Orthorhombic CsRhS2 from first principles

CsRhS2 was modelled from CsCoS2 (Immm; itself a constructed crystal) by replacing Co by Rh.

Structure relaxed by r2SCAN in a DFT program. Relaxed separately: PBEsol, the machine-learned potential PET-OMat-S and the hybrid HSE06.

Computing times, on virtual CPUs of a shared AMD EPYC server
Method | k-points | One run
r2SCAN | 9×9×9 | 2.8 min on 1 CPU
PBEsol | 9×9×9 | 2 min on 1 CPU
r2SCAN (second run) | 9×9×9 | 47 s on 2 CPUs
HSE06 | 9×9×9 | 47 s on 16 CPUs
PET-OMat-S | n/a | under 1 s on 1 CPU
PBEsol+DMFT (w2dynamics) | 6×6×6 | not given
One run is the wall time to compute the 8-atom cell from scratch, at fixed geometry with those k-points, plus any analysis of its bands, orbitals and charges, which differs between methods. DMFT's k-points and times are for primitive cells, which can have fewer atoms, and one run covers its bands and all the iterations of its loop.

The formation energy's elemental references include the S8 molecule.

The crystal is orthorhombic (Immm). Its primitive cell in POSCAR format:
CsRhS2
1.0
6.1618 3.5692 2.6622
6.1618 -3.5692 -2.6622
-6.1618 3.5692 -2.6622
S Rh Cs
4 2 2
Direct
0.2574 0 0.2574
0.7426 0 0.7426
0.1493 0.6493 0.5
0.8507 0.3507 0.5
0 0.25 0.25
0 0.75 0.75
0.3306 0.3306 0
0.6694 0.6694 0

Cs has 8 S at 3.48 to 3.80 Å.

At 0 K, r2SCAN finds no imaginary vibration at the zone centre, though PBEsol finds a vibration that is very soft or unstable.

Method | Formation energy (eV/atom) | Volume per atom (Å³) | Bulk modulus (GPa)
r2SCAN | −0.827 | 29.27 | n/a
PBEsol | −0.702 | 27.62 | n/a
PET-OMat-S | −0.685 | 29.99 | 24
HSE06 | −0.754 | 29.75 | n/a

It has no band gap in r2SCAN. Dynamical mean-field theory (PBEsol+DMFT in w2dynamics; U = 4.5 eV and J = 0.67 eV on Rh d; a static U of 3 eV on S p) describes the paramagnet at 600 K. Such results depend on U and J, and a gap is typically 0.6 eV off. The paramagnet is an insulator, whose states are 42% Rh d just below the gap and 50% just above. It has a gap of about 0.2 eV and no large unscreened d moment.